Relaxed point defects in AlAs (P63mc)

Each is one defect in a periodic cell, named by the atoms that it adds and removes. Nearby atoms may have rearranged, and its site needn't be the most stable one. Unless it was free, the lattice is the bulk crystal's, which may come from another functional.

One interstitial Al atom (Al25As24, charge +2, atomic moments summing to 0.5 μB), loosely relaxed in r2SCAN:
49
Lattice="8.0137 0 -6.5855 -4.0068 6.94 -6.5855 4.0068 6.94 6.5855" pbc="T T T"
Al 4.031 6.964 -11.96
Al 4.051 4.573 -9.827
As 4.031 4.62 -7.392
As 1.997 8.087 -7.393
As 6.017 8.119 -7.397
Al 4.002 2.309 -6.558
Al 2.04 5.785 -6.583
Al 6.001 5.813 -6.582
Al 4.001 9.23 -6.583
Al 0.012 9.272 -6.564
As 4.019 2.35 -4.103
As 8.044 2.323 -4.136
As -1.983 5.817 -4.135
As 2.046 5.823 -4.131
As 6.024 5.808 -4.129
As 8.053 9.245 -4.108
As 0.068 9.287 -4.109
As 4.058 9.259 -4.131
As 6.069 12.749 -4.131
Al 2.032 1.177 -3.286
Al 0.097 4.634 -3.306
Al 4.032 4.657 -3.276
Al 8.028 4.711 -3.301
Al 2.057 8.121 -3.277
Al 6.049 8.109 -3.276
Al 3.997 11.543 -3.302
Al 5.983 1.21 -3.242
Al -1.905 8.159 -3.246
As 7.941 4.582 -0.855
As 0.004 4.729 -0.857
As 4.094 11.525 -0.852
As 1.999 1.16 -0.797
As 3.994 4.629 -0.82
As 2.026 8.115 -0.821
As 6.033 8.083 -0.82
As 10.031 8.09 -0.803
As 0.009 11.566 -0.811
Al -0.001 2.451 -0.088
Al 9.927 5.716 -0.082
Al 2.114 12.66 -0.088
Al 2.028 5.814 0.006
Al 5.983 5.785 0.008
Al 0.025 9.24 0.022
Al 4.037 9.226 0.008
As 2.039 5.794 2.471
As 6.048 5.811 2.473
As 4.042 9.274 2.474
Al 4.046 4.654 3.293
Al 2.048 8.106 3.293

As in place of one Al atom (Al47As49, charge +2), relaxed in r2SCAN:
96
Lattice="0 0 13.1711 12.0205 6.94 0 0 13.8801 0" pbc="T T T"
As 0.004 2.31 0.007
Al 4.046 2.371 0.045
Al 2.074 5.787 0.046
Al 6.03 5.792 0.021
Al 0.001 9.234 0.02
Al 4.009 9.255 0.006
Al 7.976 9.304 0.044
Al 1.975 12.668 0.046
Al 5.996 12.73 0.02
Al 9.957 12.727 0.042
Al 8.016 16.193 0.007
Al 10.047 19.603 0.044
As 4.026 2.328 2.486
As 2.026 5.793 2.487
As 6.012 5.784 2.476
As 0.001 9.254 2.476
As 4.009 9.255 2.465
As 7.996 9.266 2.485
As 12.019 9.255 2.499
As 2.002 12.703 2.487
As 6.012 12.725 2.476
As 9.999 12.731 2.484
As 8.017 16.194 2.466
As 10.019 19.642 2.485
Al 4.019 4.633 3.327
Al 0 4.698 3.285
Al 2.006 8.115 3.306
Al 5.992 8.09 3.308
Al 9.952 8.06 3.285
Al 4.019 11.556 3.307
Al 8.001 11.573 3.325
Al 2.063 15.003 3.282
Al 6.025 15.032 3.306
Al 10.014 15.052 3.306
Al 7.998 18.496 3.307
Al 12.018 18.493 3.325
As 1.997 1.159 5.742
As 0.001 4.619 5.745
As 10.023 8.099 5.745
As 4.011 4.629 5.779
As 2.005 8.095 5.765
As 6.01 8.098 5.766
As 0 11.56 5.778
As 4.004 11.566 5.766
As 8.008 11.567 5.778
As 6.01 15.038 5.765
As 10.015 15.034 5.766
As 8.015 18.504 5.766
Al 0.002 2.313 6.558
Al 4.011 2.315 6.58
Al 2.009 5.785 6.581
Al 6.019 5.787 6.589
Al 0.001 9.244 6.589
Al 4.008 9.253 6.592
Al 8.012 9.254 6.582
Al 2.004 12.72 6.583
Al 6.005 12.728 6.589
Al 10.015 12.723 6.58
Al 8.015 16.193 6.593
Al 10.019 19.659 6.58
As 12.019 9.253 9.035
As 4.011 2.315 9.055
As 2.005 5.785 9.057
As 6.011 5.784 9.052
As 10.015 5.782 9.055
As 0.001 9.254 9.053
As 4.008 9.256 9.058
As 8.012 9.252 9.058
As 2.005 12.724 9.059
As 6.012 12.723 9.053
As 10.019 12.726 9.056
As 8.015 16.193 9.059
Al 1.995 1.164 9.818
Al -0.001 4.618 9.821
Al 10.021 8.099 9.823
Al 4.01 4.629 9.868
Al 8.006 4.626 9.873
Al 2 8.101 9.871
Al 6.005 8.091 9.874
Al 4.011 11.567 9.874
Al 8.01 11.567 9.867
Al 6.011 15.031 9.872
Al 10.019 15.04 9.874
Al 12.018 18.503 9.867
As 0.005 4.643 12.349
As 4.029 4.64 12.337
As 8.025 4.642 12.342
As 1.994 8.075 12.34
As 6.028 8.096 12.342
As 9.994 8.083 12.349
As 0.001 11.542 12.337
As 3.991 11.586 12.342
As 7.996 11.576 12.337
As 2.022 15.031 12.346
As 5.986 15.037 12.341
As 10.026 15.017 12.342
